Relaxed structures from a DFT study of randomly placed Si atoms on Ti sites in Ti (P63/mmc); 6.2 per 100 lattice sites

They can include metastable forms, forms that only their symmetry keeps from distorting, and reference structures, such as a clean host or a free molecule. Many lattices were held, and may come from another functional. Learned potentials proposed many of the starting structures, and made any amorphous part.

A periodic cell (12 Si and 180 Ti atoms), relaxed in PBEsol with the lattice free:
192
Lattice="11.5088 -0.0441 9.1193 -5.732 -9.9631 9.1392 5.7849 -9.9669 -9.1098" pbc="T T T"
Ti 5.74 -11.699 -5.708
Ti 7.192 -9.161 -5.659
Ti 4.344 -9.136 -5.73
Ti 2.919 -13.292 -3.505
Ti 7.238 -10.99 -3.454
Ti 5.643 -13.264 -3.354
Ti 10.104 -10.803 -3.362
Ti 4.535 -10.683 -3.406
Ti 2.931 -8.459 -3.376
Ti 8.739 -8.343 -3.446
Ti 5.729 -8.174 -3.388
Ti 4.416 -5.76 -3.333
Ti 7.185 -9.166 -1.261
Ti 3.022 -11.562 -1.219
Si 5.824 -11.55 -1.23
Si 10.055 -9.144 -1.229
Ti 2.781 -6.799 -1.169
Si 2.916 -16.533 -1.135
Ti 1.62 -14.077 -1.115
Ti 8.711 -11.516 -1.061
Ti 11.46 -11.491 -1.052
Si 1.626 -9.248 -1.124
Ti 12.957 -9.186 -1.14
Ti 4.435 -9.11 -1.058
Ti 8.612 -6.804 -1.079
Si 5.789 -6.669 -1.123
Ti 4.358 -4.177 -1.096
Ti 1.452 -4.127 -1.12
Ti 4.436 -13.963 -0.992
Ti 7.214 -13.868 -1.04
Ti 0.178 -8.226 0.957
Ti 4.323 -6.003 1.041
Ti 2.908 -18.173 1.109
Ti 4.339 -15.754 1.092
Ti 1.541 -15.739 1.122
Ti 7.153 -15.72 1.111
Ti 11.524 -13.323 1.134
Ti 4.474 -11.019 1.081
Ti 7.192 -10.97 1.09
Ti 1.439 -10.761 1.139
Ti 15.839 -10.798 1.11
Ti 8.716 -8.664 1.065
Ti 11.428 -8.567 1.059
Ti 2.91 -8.456 1.143
Ti 5.959 -8.245 1.105
Ti 10.144 -5.894 1.143
Ti 1.503 -5.806 1.124
Ti 7.099 -5.728 1.126
Ti 0.014 -18.269 1.174
Ti 0.019 -13.296 1.184
Ti 8.714 -13.3 1.241
Ti 2.885 -13.214 1.238
Ti 12.967 -10.885 1.225
Ti 14.359 -8.329 1.162
Ti -0.006 -3.312 1.217
Ti 2.885 -3.324 1.15
Ti 5.861 -3.282 1.189
Ti 1.451 -0.771 1.152
Si 5.831 -13.36 1.257
Si 10.111 -10.946 1.259
Ti 8.595 -6.695 3.28
Ti 4.402 -4.25 3.34
Ti 4.332 -19.131 3.42
Ti 0.042 -16.613 3.423
Ti 2.886 -16.572 3.414
Ti 8.622 -16.645 3.41
Ti 13.001 -14.183 3.423
Ti 4.362 -14.076 3.423
Ti 5.825 -11.703 3.4
Ti 11.509 -11.733 3.44
Ti 2.891 -11.504 3.42
Ti 7.185 -9.202 3.431
Ti 10.227 -9.248 3.416
Ti -1.385 -9.085 3.393
Ti 1.404 -9.146 3.401
Ti 4.398 -9.149 3.379
Ti -0.009 -6.557 3.425
Ti 2.854 -6.646 3.435
Ti 5.763 -6.606 3.415
Si -1.414 -4.157 3.438
Si 7.225 -4.218 3.414
Ti 2.922 -1.712 3.397
Ti 5.746 -16.682 3.487
Ti 10.125 -14.228 3.499
Ti -1.405 -14.077 3.508
Ti 1.382 -14.117 3.529
Ti 7.175 -14.133 3.461
Ti 0.033 -11.707 3.507
Ti 14.487 -11.688 3.453
Ti 8.711 -11.564 3.454
Ti 12.989 -9.144 3.477
Ti 11.525 -6.799 3.452
Ti 14.443 -6.667 3.514
Ti 10.029 -4.322 3.454
Ti 1.395 -4.175 3.503
Ti 5.812 -1.75 3.451
Ti 0.038 -8.293 5.649
Ti 8.675 -8.329 5.621
Ti 8.622 -18.284 5.705
Ti 12.942 -15.892 5.749
Ti 7.194 -15.805 5.733
Ti 4.281 -15.734 5.677
Ti 2.817 -13.254 5.709
Ti 8.638 -13.329 5.745
Ti -2.777 -13.235 5.744
Ti 1.44 -10.872 5.743
Ti 7.208 -10.851 5.734
Ti 10.1 -10.867 5.737
Ti -1.413 -10.796 5.707
Ti 4.357 -10.81 5.7
Ti 12.929 -10.807 5.719
Ti 2.933 -8.356 5.678
Ti 5.782 -8.338 5.715
Ti 4.311 -5.868 5.713
Ti 7.301 -5.833 5.657
Ti 12.942 -5.79 5.727
Ti -1.54 -5.69 5.726
Ti 2.99 -3.353 5.673
Ti 5.837 -3.409 5.671
Ti 8.625 -3.408 5.656
Ti 11.545 -3.285 5.684
Ti 7.242 -0.873 5.692
Ti 5.751 -18.356 5.76
Ti 1.434 -15.801 5.779
Ti 10.091 -15.85 5.757
Si 0 -13.291 5.757
Ti 5.75 -13.302 5.76
Ti 11.571 -13.338 5.766
Ti -2.812 -8.183 5.763
Ti 10.194 -5.974 5.754
Ti 1.464 -5.809 5.814
Ti 11.72 -8.275 5.915
Ti 1.402 -9.114 7.932
Ti -0.111 -6.643 7.946
Ti 10.086 -19.091 7.975
Ti 5.724 -16.707 8.001
Ti 8.647 -16.624 8.018
Ti 11.626 -16.614 8.031
Ti 4.239 -14.219 7.984
Ti 7.176 -14.155 8.046
Ti 1.381 -14.115 7.975
Ti 10.135 -14.133 8.025
Ti -0.011 -11.7 7.971
Ti -2.898 -11.558 8.021
Ti 5.742 -11.603 8.045
Ti 8.667 -11.649 8.027
Ti 11.595 -11.572 8.022
Ti 4.328 -9.214 8.025
Ti -1.444 -9.072 7.985
Ti 7.305 -9.11 7.977
Ti 10.192 -9.103 7.974
Ti -4.313 -9.019 7.99
Ti 2.878 -6.684 8.013
Ti 5.774 -6.676 7.965
Ti 8.772 -6.666 7.977
Si 11.546 -6.536 8.01
Ti 4.293 -4.19 7.971
Ti 7.206 -4.164 7.976
Ti 10.138 -4.164 7.982
Ti 8.586 -1.722 7.99
Ti 11.505 -1.65 7.982
Ti 2.989 -11.645 8.061
Ti 1.506 -10.742 10.233
Ti 7.186 -5.909 10.225
Ti 7.198 -15.897 10.308
Ti 10.08 -15.807 10.309
Ti 2.903 -13.345 10.312
Ti 5.662 -13.278 10.289
Ti 8.632 -13.335 10.289
Ti -1.375 -10.778 10.277
Si 4.317 -10.84 10.278
Ti 7.126 -10.812 10.281
Ti 10.097 -10.841 10.32
Ti 2.91 -8.396 10.257
Ti 5.744 -8.429 10.261
Ti 0.067 -8.284 10.273
Ti 8.667 -8.332 10.303
Ti 4.32 -5.868 10.255
Ti 10.189 -5.832 10.28
Ti 8.718 -3.438 10.307
Ti 7.186 -14.154 12.536
Ti 2.892 -11.733 12.491
Ti 5.689 -11.615 12.519
Ti 8.568 -11.636 12.534
Ti 4.267 -9.254 12.506
Ti 5.72 -6.724 12.526
Ti 1.381 -9.158 12.574
Ti 7.249 -9.102 12.587
Ti 8.667 -6.561 12.563
Ti 4.291 -10.86 14.819
Ti 7.213 -10.774 14.835
Ti 5.69 -8.366 14.803

A periodic cell (12 Si and 180 Ti atoms), relaxed in PBEsol with the lattice free:
192
Lattice="-8.6481 9.9559 -4.5418 -2.8977 4.999 13.6994 11.4973 9.9293 0.0054" pbc="T T T"
Ti -7.199 8.993 -3.354
Ti -5.791 11.632 -3.409
Ti -2.889 11.604 -3.393
Ti -4.351 14.125 -3.395
Ti -1.467 14.081 -3.362
Ti -0.056 16.55 -3.383
Ti 2.874 16.54 -3.311
Ti 1.535 19.011 -3.319
Si -4.338 5.73 -1.197
Ti -2.953 8.184 -1.205
Ti -0.032 8.338 -1.16
Si 1.285 10.748 -1.15
Ti 7.163 10.804 -1.195
Ti 5.582 13.235 -1.153
Ti -1.589 5.748 -1.112
Ti 1.388 5.871 -1.13
Ti -5.741 8.116 -1.084
Ti 2.879 8.588 -1.132
Ti -7.264 10.646 -1.134
Ti -4.343 10.715 -1.148
Ti -1.466 10.745 -1.091
Si 4.468 10.77 -1.144
Ti -5.798 13.24 -1.094
Ti -2.94 13.245 -1.096
Ti 0.043 13.207 -1.133
Ti 2.826 13.318 -1.102
Ti 8.512 13.26 -1.134
Ti -1.489 15.738 -1.088
Ti 4.388 15.706 -1.105
Ti 0.025 18.218 -1.095
Si 2.894 18.169 -1.086
Ti 1.385 15.822 -1.038
Ti 2.863 11.462 0.92
Ti -0.011 1.67 1.135
Ti -1.414 4.102 1.142
Ti -3.263 6.679 1.143
Ti -0.135 6.659 1.115
Ti 2.818 6.722 1.096
Ti 5.745 6.653 1.146
Ti -1.6 9.047 1.143
Ti -4.37 9.146 1.145
Ti 1.327 9.19 1.137
Ti 4.42 9.183 1.1
Ti -5.8 11.519 1.108
Ti 0.078 11.603 1.11
Ti 8.546 11.643 1.147
Ti 5.68 11.705 1.142
Ti -2.968 16.612 1.143
Ti 1.461 18.998 1.127
Ti 1.436 4.185 1.159
Ti -7.276 9.066 1.177
Ti 7.281 9.124 1.162
Ti -8.615 11.673 1.239
Ti -2.918 11.664 1.221
Ti -1.511 14.026 1.203
Ti -7.229 14.075 1.227
Ti -4.307 14.074 1.224
Ti 1.329 14.091 1.225
Ti 4.223 14.133 1.177
Ti 6.925 14.297 1.162
Ti -0.13 16.571 1.236
Ti 2.886 16.605 1.182
Si 5.589 16.6 1.179
Ti -1.469 19.088 1.156
Ti 4.236 10.785 3.337
Ti -1.539 5.793 3.374
Ti 1.375 5.798 3.406
Ti 4.24 5.793 3.407
Ti -5.653 8.196 3.391
Ti -0.032 8.285 3.394
Ti 2.861 8.318 3.382
Ti 5.748 8.295 3.419
Ti 10.089 10.726 3.423
Ti -1.369 10.846 3.429
Ti 7.131 10.778 3.402
Ti 1.423 10.958 3.441
Ti -5.764 13.191 3.44
Ti 2.993 13.303 3.427
Ti 8.579 13.359 3.403
Ti 4.436 15.729 3.422
Ti 1.382 15.771 3.427
Ti -2.919 18.227 3.439
Ti 1.409 20.778 3.428
Ti 0.007 3.273 3.45
Si -4.286 5.8 3.508
Ti -2.907 8.278 3.49
Ti -7.19 10.812 3.469
Ti -4.295 10.817 3.475
Si -8.623 13.241 3.475
Si -2.9 13.249 3.457
Ti -0.132 13.253 3.482
Ti 5.778 13.342 3.521
Ti -4.343 15.708 3.459
Ti -1.575 15.685 3.466
Ti 2.792 18.243 3.486
Ti -0.061 18.271 3.466
Ti 8.572 11.611 5.648
Ti -2.869 6.577 5.707
Ti 2.821 6.639 5.709
Ti -0.055 6.691 5.679
Ti -1.37 9.229 5.7
Ti 1.403 9.218 5.657
Ti 4.273 9.153 5.675
Ti -8.697 11.61 5.72
Ti 5.664 11.648 5.673
Ti -2.795 11.671 5.698
Si 0.01 11.661 5.695
Ti 2.874 11.726 5.703
Ti -7.226 14.028 5.69
Ti -4.315 14.04 5.682
Ti -10.001 14.085 5.704
Ti -1.506 14.068 5.738
Ti 1.474 14.058 5.673
Si 4.321 14.136 5.699
Ti 2.879 16.495 5.728
Ti 5.821 16.501 5.667
Ti -5.804 16.577 5.713
Ti -0.031 16.564 5.733
Ti 4.319 18.97 5.699
Ti -4.342 19.086 5.747
Ti 1.394 19.077 5.746
Ti -1.312 4.107 5.774
Ti -4.312 9.145 5.771
Ti -5.739 11.561 5.8
Ti 7.215 14.154 5.754
Ti -2.91 16.63 5.776
Ti -1.483 19.061 5.757
Ti -0.068 21.521 5.762
Ti 1.383 10.845 7.935
Ti 5.729 13.246 7.92
Ti 0.057 13.251 7.934
Ti 2.983 13.402 7.947
Ti 1.371 5.723 8
Ti -1.394 5.75 8.005
Ti -5.806 8.271 8.018
Ti -2.766 8.326 7.961
Ti 0.037 8.27 8.007
Ti 2.847 8.304 7.979
Ti -7.173 10.729 7.97
Ti 4.294 10.739 7.982
Ti -4.254 10.788 8.023
Ti 7.155 10.787 7.968
Ti -1.369 10.886 7.961
Ti -8.671 13.236 7.999
Ti 8.696 13.247 7.998
Ti -5.806 13.273 8.021
Ti -2.95 13.308 8.016
Ti 1.351 15.74 8.023
Ti 4.422 15.749 7.959
Ti -7.246 15.756 7.997
Ti -4.366 15.759 8.01
Ti -5.811 18.259 8.018
Ti -1.524 20.754 8.029
Ti -0.043 23.23 8.035
Ti -1.426 15.817 8.068
Ti 7.182 15.863 8.092
Ti -0.002 18.238 8.101
Ti -2.929 18.272 8.065
Ti 2.771 18.323 8.068
Ti 1.332 20.683 8.099
Ti 2.881 11.669 10.231
Ti 4.463 14.173 10.244
Ti 2.87 16.594 10.241
Ti -2.865 6.65 10.292
Ti -0.005 6.709 10.322
Ti -4.297 8.989 10.27
Ti -1.417 9.196 10.276
Ti 1.439 9.21 10.278
Ti -8.568 11.489 10.311
Ti -5.816 11.472 10.291
Ti -2.954 11.607 10.306
Ti 5.734 11.621 10.266
Ti -0.014 11.732 10.316
Ti -7.292 14.118 10.261
Ti -4.425 14.09 10.274
Ti -1.451 14.147 10.27
Ti 7.196 14.129 10.27
Ti 1.479 14.164 10.286
Ti -2.877 16.548 10.319
Si 5.707 16.616 10.284
Ti 4.243 18.99 10.33
Ti -1.409 19.147 10.31
Si 1.384 19.055 10.331
Ti 0.018 16.581 10.496
Ti 2.908 13.334 12.52
Ti 7.05 15.823 12.536
Ti -1.491 5.789 12.583
Ti -2.846 8.34 12.572
Ti -0.027 8.375 12.572
Ti 4.25 10.796 12.566
Ti 1.41 10.895 12.554
Ti 5.77 13.254 12.584

A periodic cell (12 Si and 180 Ti atoms), relaxed in PBEsol with the lattice free:
192
Lattice="1.4384 -2.4908 13.6773 -12.9793 -7.4676 0.0046 7.2042 -12.4316 -4.5563" pbc="T T T"
Ti -2.899 -18.266 -3.415
Ti -5.771 -18.207 -3.4
Ti -4.307 -15.771 -3.393
Ti -1.463 -15.765 -3.404
Ti 1.506 -15.696 -3.39
Si 2.895 -13.296 -3.384
Ti 0.114 -13.245 -3.362
Ti 5.716 -13.223 -3.424
Ti 4.335 -10.847 -3.448
Ti -0.015 -16.646 -1.174
Ti 4.278 -14.144 -1.172
Ti 2.979 -11.666 -1.175
Ti -5.737 -11.565 -1.16
Ti 4.404 -9.198 -1.178
Ti 1.369 -4.14 -1.184
Ti -4.303 -19.127 -1.137
Ti -2.922 -16.61 -1.082
Ti -5.706 -16.491 -1.073
Ti -7.31 -14.086 -1.12
Ti -4.226 -14.142 -1.061
Ti -1.304 -14.03 -1.087
Ti 1.505 -14.031 -1.091
Ti -8.665 -11.672 -1.12
Ti -2.916 -11.592 -1.138
Ti 5.856 -11.594 -1.08
Ti -7.225 -9.151 -1.14
Ti -4.298 -9.109 -1.104
Ti -1.433 -9.102 -1.081
Ti 1.49 -9.128 -1.125
Ti -2.872 -6.613 -1.091
Ti 0.024 -6.628 -1.096
Ti 2.935 -6.6 -1.126
Ti 0.002 -11.599 -1.04
Ti 1.317 -15.686 1.119
Ti -1.473 -15.612 1.117
Si -8.642 -13.284 1.13
Ti -5.829 -13.315 1.103
Ti -10.097 -10.896 1.13
Ti -7.205 -10.89 1.145
Ti -8.677 -8.359 1.146
Ti -11.583 -8.338 1.139
Ti 3.026 -8.272 1.111
Ti -7.268 -5.895 1.124
Ti -0.087 -3.295 1.092
Ti -2.94 -18.257 1.211
Ti -5.675 -18.205 1.169
Ti -7.163 -15.732 1.188
Si -4.304 -15.723 1.161
Ti 5.719 -13.267 1.166
Ti -2.817 -13.223 1.2
Si 0.014 -13.242 1.156
Ti 2.821 -13.211 1.168
Ti -4.246 -10.815 1.192
Ti -1.463 -10.829 1.184
Ti 1.467 -10.814 1.182
Ti 4.364 -10.777 1.164
Ti -5.751 -8.346 1.165
Ti 0.075 -8.281 1.189
Ti -2.845 -8.149 1.228
Ti 1.548 -5.87 1.168
Ti -4.435 -5.758 1.17
Ti -1.303 -5.769 1.227
Ti -2.938 -3.449 1.26
Si -1.331 -4.12 3.327
Si -1.502 -19.055 3.422
Ti -0.077 -16.657 3.433
Ti -5.629 -16.613 3.427
Ti -2.824 -16.513 3.351
Ti 2.785 -16.48 3.409
Ti 7.198 -14.207 3.351
Ti -7.27 -14.05 3.383
Ti -4.306 -14.082 3.361
Ti 4.304 -14.085 3.419
Ti -1.347 -13.988 3.421
Ti 1.391 -14.031 3.405
Ti -8.641 -11.69 3.397
Ti -0.005 -11.664 3.388
Ti -5.619 -11.596 3.443
Si -2.847 -11.583 3.429
Ti -10.084 -9.214 3.418
Ti -7.193 -9.15 3.412
Ti -4.188 -9.089 3.44
Ti -1.389 -9.146 3.427
Ti 1.42 -9.016 3.425
Ti -8.703 -6.681 3.429
Ti -5.795 -6.599 3.428
Ti 2.932 -6.607 3.364
Ti 1.352 -4.176 3.389
Si -4.517 -4.116 3.444
Ti -0.103 -1.758 3.42
Ti -4.339 -19.142 3.481
Ti 2.958 -11.558 3.489
Ti 5.867 -11.531 3.461
Ti 4.306 -9.103 3.451
Ti -2.932 -6.253 3.463
Ti -0.206 -6.579 3.738
Ti -2.907 -18.223 5.628
Ti -2.935 -13.211 5.648
Ti -1.446 -10.813 5.647
Ti -0.106 -3.574 5.64
Ti -2.986 -3.384 5.566
Ti -4.44 -20.729 5.721
Ti -0.099 -18.268 5.689
Si -5.743 -18.223 5.696
Ti -7.152 -15.786 5.727
Ti -4.261 -15.819 5.674
Ti 4.32 -15.768 5.709
Ti -1.429 -15.692 5.734
Ti 1.407 -15.749 5.704
Ti -8.61 -13.384 5.725
Ti -5.847 -13.347 5.72
Ti 0.043 -13.257 5.736
Ti 2.907 -13.292 5.733
Ti 5.792 -13.213 5.67
Ti -10.123 -10.831 5.702
Ti -4.224 -10.767 5.666
Ti 1.368 -10.762 5.7
Ti -7.206 -10.737 5.66
Ti 4.419 -10.732 5.736
Ti -11.614 -8.393 5.651
Si -0.002 -8.438 5.686
Ti -5.713 -8.277 5.651
Ti 2.761 -8.326 5.685
Ti -8.69 -8.243 5.735
Ti -2.7 -8.073 5.663
Ti 1.497 -5.897 5.73
Ti -7.397 -5.822 5.738
Ti -4.49 -5.693 5.727
Si -1.727 -5.679 5.752
Ti -0.226 -6.663 7.717
Ti -4.338 -18.997 7.949
Ti -5.785 -16.573 7.935
Ti -5.817 -11.651 7.932
Ti -8.591 -11.643 7.941
Ti 5.842 -11.576 7.929
Ti -1.416 -9.157 7.937
Ti -4.312 -9.101 7.927
Ti -1.526 -4.161 7.913
Ti -1.48 -19.061 7.974
Ti -2.813 -16.574 8.024
Ti 0.045 -16.565 8.026
Ti 2.921 -16.534 8.046
Ti 4.367 -14.157 8.031
Si -7.209 -14.114 7.967
Ti -4.408 -14.141 7.957
Ti -1.465 -14.082 7.978
Ti 1.412 -14.082 7.996
Ti 7.232 -14.114 7.975
Ti -2.892 -11.611 7.961
Ti -0.015 -11.64 8.012
Ti 2.906 -11.593 7.979
Ti -10.091 -9.066 7.978
Ti -7.225 -9.053 7.965
Ti 1.373 -9.019 7.964
Ti 4.279 -9.031 7.992
Ti 2.968 -6.659 7.997
Ti -5.918 -6.645 7.975
Ti -2.989 -6.578 7.977
Ti 1.424 -4.162 7.967
Ti -5.754 -18.227 10.242
Ti -7.199 -15.71 10.21
Ti -8.61 -13.298 10.215
Ti -5.845 -13.305 10.214
Ti -2.909 -13.279 10.235
Ti -10.095 -10.8 10.223
Ti -4.355 -10.82 10.234
Ti -2.871 -8.348 10.24
Ti -0.022 -8.297 10.243
Ti -8.701 -8.208 10.206
Ti 1.386 -5.872 10.152
Ti -1.449 -5.8 10.214
Ti -0.072 -3.343 10.245
Ti -4.269 -15.809 10.324
Ti -1.401 -15.766 10.313
Ti 0.007 -13.286 10.313
Ti 2.903 -13.329 10.288
Ti -1.437 -10.8 10.285
Ti 1.442 -10.803 10.262
Ti 4.369 -10.799 10.262
Ti -7.238 -10.722 10.258
Ti 2.862 -8.359 10.304
Ti -5.717 -8.285 10.273
Ti -4.409 -5.776 10.258
Ti -8.673 -11.65 12.537
Ti -4.335 -9.176 12.53
Ti -10.097 -9.115 12.522
Ti -7.246 -9.118 12.511
Ti -2.92 -6.681 12.499
Ti -0.061 -6.608 12.506
Ti 1.416 -4.16 12.473
Ti -5.767 -6.627 12.573
Ti -1.512 -4.189 12.624
